Relaxed surfaces of Cu3Mg3Be (P3m1)

Miller indices refer to the conventional cell with roughly a = 5.0 Å, c = 14.2 Å. A slab's termination, or an adsorbate's site, needn't be the most stable one. Unless it was free, the lattice is the bulk crystal's, which may come from another functional.

A (0001) slab (3 Be, 9 Cu and 9 Mg atoms), relaxed in r2SCAN with the first 12 atoms held:
21
Lattice="4.9525 0 0 -2.4762 4.289 0 0 0 26.8111" pbc="T T F"
Mg 2.476 1.43 6.012
Mg 0 2.859 5.971
Mg 0 0 6.949
Cu -1.235 2.146 8.367
Cu 1.235 2.146 8.367
Cu 0 4.285 8.367
Mg 0 0 9.825
Be 0 2.859 10.232
Mg 2.476 1.43 10.689
Cu 0 1.431 12.131
Cu -1.237 3.574 12.131
Cu 1.237 3.574 12.131
Mg 2.476 1.43 13.556
Be 0 0 14.008
Mg 0 2.859 14.494
Cu 1.232 0.711 15.899
Cu 3.721 0.711 15.899
Cu 2.476 2.867 15.899
Mg 0 2.859 17.402
Be 2.476 1.43 17.657
Mg 0 0 18.255

A (0001) slab (3 Be, 9 Cu and 9 Mg atoms), relaxed in r2SCAN with the first 12 atoms held:
21
Lattice="4.9525 0 0 -2.4762 4.289 0 0 0 26.8111" pbc="T T F"
Mg 0 0 6.06
Be 2.476 1.43 6.654
Mg 0 2.859 6.925
Cu 1.232 0.711 8.412
Cu 3.721 0.711 8.412
Cu 2.476 2.866 8.412
Mg 0 2.859 9.85
Be 0 0 10.293
Mg 2.476 1.43 10.743
Cu 0 1.431 12.18
Cu -1.237 3.574 12.18
Cu 1.237 3.574 12.18
Mg 2.476 1.43 13.614
Be 0 2.859 14.061
Mg 0 0 14.541
Cu -1.234 2.147 15.952
Cu 1.234 2.147 15.952
Cu 0 4.285 15.952
Mg 0 0 17.394
Mg 2.476 1.43 18.308
Mg 0 2.859 18.349

A (0001) slab with Cl added as an adsorbate (9 Be, 1 Cl, 27 Cu and 27 Mg atoms), relaxed in r2SCAN with the first 36 atoms held:
64
Lattice="0 8.5779 0 -7.4287 4.289 0 0 0 26.8111" pbc="T T F"
Mg -2.476 1.43 6.012
Mg -4.952 2.859 5.971
Mg 0 2.859 5.971
Mg -4.952 5.719 6.012
Mg 0 5.719 6.012
Mg -2.476 7.148 5.971
Mg 0 0 6.949
Mg -2.476 4.289 6.949
Mg -4.952 8.578 6.949
Cu -3.718 2.146 8.367
Cu -1.235 2.146 8.367
Cu -4.952 4.285 8.367
Cu 0 4.285 8.367
Cu -6.194 6.435 8.367
Cu -3.711 6.435 8.367
Cu -1.242 6.435 8.367
Cu -2.476 8.574 8.367
Cu -6.187 10.724 8.367
Mg 0 0 9.825
Mg -2.476 4.289 9.825
Mg -4.952 8.578 9.825
Be -4.952 2.859 10.232
Be 0 2.859 10.232
Be -2.476 7.148 10.232
Mg -2.476 1.43 10.689
Mg -4.952 5.719 10.689
Mg 0 5.719 10.689
Cu 0 1.431 12.131
Cu -6.19 3.574 12.131
Cu -3.715 3.574 12.131
Cu -1.237 3.574 12.131
Cu -2.476 5.72 12.131
Cu -6.191 7.863 12.131
Cu -3.713 7.863 12.131
Cu -1.239 7.863 12.131
Cu -4.952 10.009 12.131
Mg -4.959 5.711 13.539
Mg -7.425 10.017 13.539
Mg -2.483 1.433 13.57
Be 0 0 14.011
Be -2.477 4.253 14.018
Be -4.922 8.596 14.018
Mg -4.948 2.857 14.493
Mg -0.003 2.852 14.456
Mg -2.471 7.155 14.456
Cu -3.718 4.99 15.847
Cu -6.18 9.303 15.847
Cu -1.232 0.711 15.93
Cu -6.215 5.012 15.92
Cu -1.236 5 15.857
Cu -4.948 7.149 15.857
Cu -0.019 7.165 15.92
Cu -2.453 2.855 15.986
Cu -3.699 9.274 15.986
Mg -2.497 7.125 17.3
Mg -7.419 7.178 17.3
Mg -4.932 2.847 17.373
Be -4.941 5.723 17.642
Be -7.427 9.996 17.642
Be -2.464 1.423 17.765
Mg -2.49 4.385 18.213
Mg -5.042 8.542 18.213
Mg -7.318 4.225 18.289
Cl -1.674 0.966 19.648

A (0001) slab with Cl added as an adsorbate (9 Be, 1 Cl, 27 Cu and 27 Mg atoms), relaxed in r2SCAN with the first 36 atoms held:
64
Lattice="0 8.5779 0 -7.4287 4.289 0 0 0 26.8111" pbc="T T F"
Mg -2.476 1.43 6.012
Mg -4.952 2.859 5.971
Mg 0 2.859 5.971
Mg -4.952 5.719 6.012
Mg 0 5.719 6.012
Mg -2.476 7.148 5.971
Mg 0 0 6.949
Mg -2.476 4.289 6.949
Mg -4.952 8.578 6.949
Cu -3.718 2.146 8.367
Cu -1.235 2.146 8.367
Cu -4.952 4.285 8.367
Cu 0 4.285 8.367
Cu -6.194 6.435 8.367
Cu -3.711 6.435 8.367
Cu -1.242 6.435 8.367
Cu -2.476 8.574 8.367
Cu -6.187 10.724 8.367
Mg 0 0 9.825
Mg -2.476 4.289 9.825
Mg -4.952 8.578 9.825
Be -4.952 2.859 10.232
Be 0 2.859 10.232
Be -2.476 7.148 10.232
Mg -2.476 1.43 10.689
Mg -4.952 5.719 10.689
Mg 0 5.719 10.689
Cu 0 1.431 12.131
Cu -6.19 3.574 12.131
Cu -3.715 3.574 12.131
Cu -1.237 3.574 12.131
Cu -2.476 5.72 12.131
Cu -6.191 7.863 12.131
Cu -3.713 7.863 12.131
Cu -1.239 7.863 12.131
Cu -4.952 10.009 12.131
Mg -4.951 5.713 13.543
Mg -7.423 10.009 13.543
Mg -2.471 1.427 13.553
Be -0.018 0.01 14.031
Be -2.485 4.281 13.999
Be -4.95 8.589 13.999
Mg -4.941 2.853 14.471
Mg 0 2.866 14.475
Mg -2.482 7.145 14.475
Cu -1.243 0.717 15.936
Cu -2.477 2.862 15.92
Cu -6.197 5.013 15.873
Cu -3.714 4.976 15.905
Cu -1.241 4.988 15.866
Cu -0.011 7.149 15.873
Cu -4.94 7.159 15.866
Cu -6.167 9.306 15.905
Cu -3.717 9.292 15.92
Mg -4.99 2.881 17.327
Mg -7.426 7.149 17.35
Mg -2.476 7.145 17.35
Be -4.941 5.731 17.646
Be -0.005 5.703 17.646
Be -2.475 1.429 17.7
Mg -7.413 4.28 18.214
Mg -2.46 4.373 18.234
Mg -5.017 8.521 18.234
Cl -3.501 2.021 19.459

A (0001) slab with Cl added as an adsorbate (9 Be, 1 Cl, 27 Cu and 27 Mg atoms), relaxed in r2SCAN with the first 36 atoms held:
64
Lattice="0 8.5779 0 -7.4287 4.289 0 0 0 26.8111" pbc="T T F"
Mg -2.476 1.43 6.012
Mg -4.952 2.859 5.971
Mg 0 2.859 5.971
Mg -4.952 5.719 6.012
Mg 0 5.719 6.012
Mg -2.476 7.148 5.971
Mg 0 0 6.949
Mg -2.476 4.289 6.949
Mg -4.952 8.578 6.949
Cu -3.718 2.146 8.367
Cu -1.235 2.146 8.367
Cu -4.952 4.285 8.367
Cu 0 4.285 8.367
Cu -6.194 6.435 8.367
Cu -3.711 6.435 8.367
Cu -1.242 6.435 8.367
Cu -2.476 8.574 8.367
Cu -6.187 10.724 8.367
Mg 0 0 9.825
Mg -2.476 4.289 9.825
Mg -4.952 8.578 9.825
Be -4.952 2.859 10.232
Be 0 2.859 10.232
Be -2.476 7.148 10.232
Mg -2.476 1.43 10.689
Mg -4.952 5.719 10.689
Mg 0 5.719 10.689
Cu 0 1.431 12.131
Cu -6.19 3.574 12.131
Cu -3.715 3.574 12.131
Cu -1.237 3.574 12.131
Cu -2.476 5.72 12.131
Cu -6.191 7.863 12.131
Cu -3.713 7.863 12.131
Cu -1.239 7.863 12.131
Cu -4.952 10.009 12.131
Mg -2.476 1.43 13.535
Mg 0 5.719 13.535
Mg -4.952 5.719 13.571
Be -7.406 4.302 14.015
Be -2.499 4.302 14.015
Be -4.952 8.552 14.015
Mg -4.952 2.867 14.46
Mg -7.422 7.145 14.46
Mg -2.483 7.145 14.46
Cu -1.224 0.727 15.87
Cu -2.494 2.865 15.87
Cu -1.252 5.016 15.87
Cu -6.194 9.275 15.87
Cu -3.711 9.275 15.87
Cu -7.411 11.443 15.87
Cu -6.193 5.002 15.97
Cu -3.712 5.002 15.97
Cu -4.952 7.151 15.97
Mg -0.023 2.872 17.306
Mg -2.454 7.161 17.306
Mg -4.952 11.411 17.306
Be -2.476 1.43 17.655
Be -4.952 5.719 17.73
Be 0 5.719 17.655
Mg -2.4 4.245 18.233
Mg -0.076 8.534 18.233
Mg -4.952 8.666 18.233
Cl -4.952 5.719 19.733

A (0001) slab with OH added as an adsorbate (9 Be, 27 Cu, 1 H, 27 Mg and 1 O atoms), relaxed in r2SCAN with the first 36 atoms held:
65
Lattice="0 8.5779 0 -7.4287 4.289 0 0 0 26.8111" pbc="T T F"
Mg -2.476 1.43 6.012
Mg -4.952 2.859 5.971
Mg 0 2.859 5.971
Mg -4.952 5.719 6.012
Mg 0 5.719 6.012
Mg -2.476 7.148 5.971
Mg 0 0 6.949
Mg -2.476 4.289 6.949
Mg -4.952 8.578 6.949
Cu -3.718 2.146 8.367
Cu -1.235 2.146 8.367
Cu -4.952 4.285 8.367
Cu 0 4.285 8.367
Cu -6.194 6.435 8.367
Cu -3.711 6.435 8.367
Cu -1.242 6.435 8.367
Cu -2.476 8.574 8.367
Cu -6.187 10.724 8.367
Mg 0 0 9.825
Mg -2.476 4.289 9.825
Mg -4.952 8.578 9.825
Be -4.952 2.859 10.232
Be 0 2.859 10.232
Be -2.476 7.148 10.232
Mg -2.476 1.43 10.689
Mg -4.952 5.719 10.689
Mg 0 5.719 10.689
Cu 0 1.431 12.131
Cu -6.19 3.574 12.131
Cu -3.715 3.574 12.131
Cu -1.237 3.574 12.131
Cu -2.476 5.72 12.131
Cu -6.191 7.863 12.131
Cu -3.713 7.863 12.131
Cu -1.239 7.863 12.131
Cu -4.952 10.009 12.131
Mg -4.962 5.731 13.532
Mg -0.018 5.732 13.538
Mg -2.47 10.002 13.546
Be -2.466 4.291 13.992
Be -4.93 8.566 13.991
Be -0.012 8.554 14.033
Mg -4.947 2.867 14.448
Mg 0 2.869 14.498
Mg -2.479 7.147 14.497
Cu -3.71 5.012 15.823
Cu -6.183 9.314 15.815
Cu -2.456 2.866 15.878
Cu -6.203 5.011 15.862
Cu -1.24 4.995 15.926
Cu -4.98 7.172 15.907
Cu -3.74 9.312 15.911
Cu -1.25 9.265 15.886
Cu -7.411 11.42 15.976
Mg -4.968 2.879 17.288
Mg -0.013 2.878 17.412
Mg -2.453 7.125 17.394
Be -4.948 5.713 17.621
Be -2.48 1.456 17.674
Be -7.405 9.936 17.732
Mg -7.423 4.348 18.233
Mg -2.663 4.261 18.202
Mg -4.852 8.532 18.245
O -6.807 8.862 18.804
H -7.147 8.886 19.705

A (0001) slab with OH added as an adsorbate (9 Be, 27 Cu, 1 H, 27 Mg and 1 O atoms), relaxed in r2SCAN with the first 36 atoms held:
65
Lattice="0 8.5779 0 -7.4287 4.289 0 0 0 26.8111" pbc="T T F"
Mg -2.476 1.43 6.012
Mg -4.952 2.859 5.971
Mg 0 2.859 5.971
Mg -4.952 5.719 6.012
Mg 0 5.719 6.012
Mg -2.476 7.148 5.971
Mg 0 0 6.949
Mg -2.476 4.289 6.949
Mg -4.952 8.578 6.949
Cu -3.718 2.146 8.367
Cu -1.235 2.146 8.367
Cu -4.952 4.285 8.367
Cu 0 4.285 8.367
Cu -6.194 6.435 8.367
Cu -3.711 6.435 8.367
Cu -1.242 6.435 8.367
Cu -2.476 8.574 8.367
Cu -6.187 10.724 8.367
Mg 0 0 9.825
Mg -2.476 4.289 9.825
Mg -4.952 8.578 9.825
Be -4.952 2.859 10.232
Be 0 2.859 10.232
Be -2.476 7.148 10.232
Mg -2.476 1.43 10.689
Mg -4.952 5.719 10.689
Mg 0 5.719 10.689
Cu 0 1.431 12.131
Cu -6.19 3.574 12.131
Cu -3.715 3.574 12.131
Cu -1.237 3.574 12.131
Cu -2.476 5.72 12.131
Cu -6.191 7.863 12.131
Cu -3.713 7.863 12.131
Cu -1.239 7.863 12.131
Cu -4.952 10.009 12.131
Mg -4.953 5.696 13.548
Mg -7.42 10.006 13.538
Mg -2.486 10.004 13.536
Be -7.402 4.295 14.017
Be -2.502 4.295 14.014
Be -4.953 8.596 13.997
Mg -4.953 2.862 14.501
Mg -7.427 7.146 14.453
Mg -2.48 7.145 14.455
Cu -2.503 2.859 15.844
Cu -4.954 7.142 15.846
Cu -7.402 11.438 15.848
Cu -1.235 0.713 15.852
Cu -1.244 5.003 15.854
Cu -6.189 9.252 15.92
Cu -3.719 9.251 15.919
Cu -6.196 5.027 15.983
Cu -3.709 5.026 15.977
Mg -0.044 2.84 17.291
Mg -2.436 7.129 17.298
Mg -4.953 2.882 17.396
Be -0.01 5.712 17.65
Be -2.471 10.002 17.645
Be -4.949 5.772 17.777
Mg -2.387 4.207 18.216
Mg -0.088 8.504 18.218
Mg -4.953 8.682 18.277
O -4.908 6.803 18.986
H -4.89 6.471 19.887

A (0001) slab with OH added as an adsorbate (9 Be, 27 Cu, 1 H, 27 Mg and 1 O atoms), relaxed in r2SCAN with the first 36 atoms held:
65
Lattice="0 8.5779 0 -7.4287 4.289 0 0 0 26.8111" pbc="T T F"
Mg 0 0 6.06
Mg -2.476 4.289 6.06
Mg -4.952 8.578 6.06
Be -2.476 1.43 6.654
Be -4.952 5.719 6.654
Be 0 5.719 6.654
Mg -4.952 2.859 6.925
Mg 0 2.859 6.925
Mg -2.476 7.148 6.925
Cu -1.232 0.711 8.412
Cu -2.476 2.866 8.412
Cu -6.197 5 8.412
Cu -3.708 5 8.412
Cu -1.244 5 8.412
Cu -4.952 7.155 8.412
Cu 0 7.155 8.412
Cu -6.184 9.289 8.412
Cu -3.721 9.289 8.412
Mg -4.952 2.859 9.85
Mg 0 2.859 9.85
Mg -2.476 7.148 9.85
Be 0 0 10.293
Be -2.476 4.289 10.293
Be -4.952 8.578 10.293
Mg -2.476 1.43 10.743
Mg -4.952 5.719 10.743
Mg 0 5.719 10.743
Cu 0 1.431 12.18
Cu -6.19 3.574 12.18
Cu -3.715 3.574 12.18
Cu -1.237 3.574 12.18
Cu -2.476 5.72 12.18
Cu -6.191 7.863 12.18
Cu -3.713 7.863 12.18
Cu -1.239 7.863 12.18
Cu -4.952 10.009 12.18
Mg -2.474 1.438 13.595
Mg -4.951 5.714 13.6
Mg -0.004 5.731 13.588
Be -0.003 2.849 14.037
Be -2.474 7.139 14.049
Be -4.951 2.868 14.062
Mg -2.469 4.291 14.536
Mg -4.961 8.578 14.506
Mg -0.006 0.003 14.551
Cu -4.932 4.291 15.936
Cu -6.196 6.427 15.927
Cu -3.711 6.449 15.948
Cu -7.425 8.579 15.878
Cu -2.491 8.581 15.917
Cu -6.194 10.741 15.923
Cu -3.715 10.72 15.945
Cu -1.23 2.141 15.953
Cu -1.241 6.451 15.956
Mg -4.935 8.585 17.331
Mg -0.019 0.011 17.432
Mg -2.473 4.302 17.397
Mg -7.387 9.976 18.24
Mg -2.49 1.477 18.294
Mg -4.961 5.723 18.315
Mg -7.381 7.206 18.275
Mg -4.965 2.875 18.354
Mg -2.492 7.121 18.35
O -1.402 8.603 19.121
H -0.94 8.611 19.965
